Relaxed crystal structures

Ta2C (Pnnm), relaxed in r2SCAN:
{"group": "Pnnm", "cell": {"a": 4.9, "b": 5.511, "c": 3.059}, "sites": [["Ta", "4g", 0.2416, 0.3449, 0], ["C", "2a", 0, 0, 0]]}

HfTa3C2 (Pm), relaxed in r2SCAN:
{"group": "Pm", "cell": {"a": 5.471, "b": 3.138, "c": 5.007, "beta": 88.3}, "sites": [["Hf", "1a", 0.3449, 0, 0.2416], ["Ta", "1a", 0.6699, 0, 0.7359], ["Ta", "1b", 0.8473, 0.5, 0.2396], ["Ta", "1b", 0.1666, 0.5, 0.7405], ["C", "1a", 1.001, 0, 0.9864], ["C", "1b", 0.5131, 0.5, 0.4995]]}

TiTa3C2 (Pm), relaxed in r2SCAN:
{"group": "Pm", "cell": {"a": 5.372, "b": 3.088, "c": 4.917, "beta": 90.45}, "sites": [["Ti", "1a", 0.34, 0, 0.242], ["Ta", "1a", 0.6567, 0, 0.7363], ["Ta", "1b", 0.8378, 0.5, 0.2423], ["Ta", "1b", 0.1586, 0.5, 0.7398], ["C", "1a", 0.0012, 0, -0.0054], ["C", "1b", 0.4929, 0.5, 0.4848]]}

Ta12C7N (R3), relaxed in r2SCAN:
{"group": "R3", "cell": {"a": 5.425, "c": 29.931}, "sites": [["Ta", "9b", 0.0001, 0.6734, 0], ["Ta", "9b", 0.0001, 0.6737, 0.4999], ["Ta", "9b", 0.9933, 0.3335, 0.0833], ["Ta", "9b", 0.9917, 0.3311, 0.5833], ["C", "3a", 0, 0, 0.0446], ["C", "3a", 0, 0, 0.2052], ["C", "3a", 0, 0, 0.455], ["C", "3a", 0, 0, 0.5455], ["C", "3a", 0, 0, 0.7047], ["C", "3a", 0, 0, 0.9546], ["C", "3a", 0, 0, 0.795], ["N", "3a", 0, 0, 0.2957]]}

TiTa5C3N (P1), relaxed in r2SCAN:
{"group": "P1", "cell": {"a": 5.845, "b": 5.849, "c": 5.856, "alpha": 54.96, "beta": 54.98, "gamma": 54.95}, "sites": [["Ti", "1a", 0.0001, 0.3267, 0.6732], ["Ta", "1a", 0.6754, 0.0001, 0.3244], ["Ta", "1a", 0.3303, 0.6747, -0.0033], ["Ta", "1a", 0.1778, 0.8233, 0.4982], ["Ta", "1a", 0.5016, 0.1715, 0.8272], ["Ta", "1a", 0.8307, 0.496, 0.1755], ["C", "1a", 0.0895, 0.0909, 0.0881], ["C", "1a", 0.4085, 0.4087, 0.4107], ["C", "1a", 0.916, 0.911, 0.9063], ["N", "1a", 0.5984, 0.5873, 0.5908]]}

Ta6C3N (R-3), relaxed in r2SCAN:
{"group": "R-3", "cell": {"a": 5.404, "c": 30.012}, "sites": [["Ta", "18f", 0.9972, 0.6719, 0.875], ["Ta", "18f", -0.0001, 0.6733, 0.3749], ["C", "6c", 0, 0, 0.0808], ["N", "6c", 0, 0, 0.1711], ["C", "6c", 0, 0, 0.3301], ["C", "6c", 0, 0, 0.4205]]}

Ta4CN3 (P-3m1), relaxed in PBEsol:
{"group": "P-3m1", "cell": {"a": 2.965, "c": 11.19}, "sites": [["Ta", "2d", "1/3", "2/3", 0.1195], ["Ta", "2d", "1/3", "2/3", 0.3759], ["C", "1a", 0, 0, 0], ["N", "2c", 0, 0, 0.2518], ["N", "1b", 0, 0, 0.5]]}

Ta12C7N (P1), relaxed in r2SCAN:
{"group": "P1", "cell": {"a": 5.426, "b": 8.006, "c": 5.891, "alpha": 83.63, "beta": 89.99, "gamma": 89.99}, "sites": [["Ta", "1a", 0.8368, 0.1632, 0.8368], ["Ta", "1a", 0.3374, 0.6648, 0.3381], ["Ta", "1a", 0.3365, 0.3375, 0.6625], ["Ta", "1a", 0.8378, 0.8376, 0.1653], ["Ta", "1a", 0.8261, 0.5009, 0.5], ["Ta", "1a", 0.3276, 0.0008, 0.001], ["Ta", "1a", 0.674, 0.5035, 0.999], ["Ta", "1a", 0.1744, -0.0009, 0.5014], ["Ta", "1a", 0.161, 0.337, 0.1633], ["Ta", "1a", 0.6651, 0.8377, 0.6647], ["Ta", "1a", 0.1661, 0.6627, 0.8382], ["Ta", "1a", 0.6629, 0.1647, 0.3372], ["C", "1a", 0.0001, 0.0913, 0.1809], ["C", "1a", 0.5008, 0.5903, 0.6809], ["C", "1a", -0.0011, 0.4116, 0.8208], ["C", "1a", 0.502, 0.9101, 0.32], ["C", "1a", 0.0019, 0.9098, 0.8217], ["C", "1a", 0.4988, 0.4114, 0.3183], ["C", "1a", 0.4999, 0.0906, 0.6803], ["N", "1a", 0.0013, 0.5925, 0.1846]]}
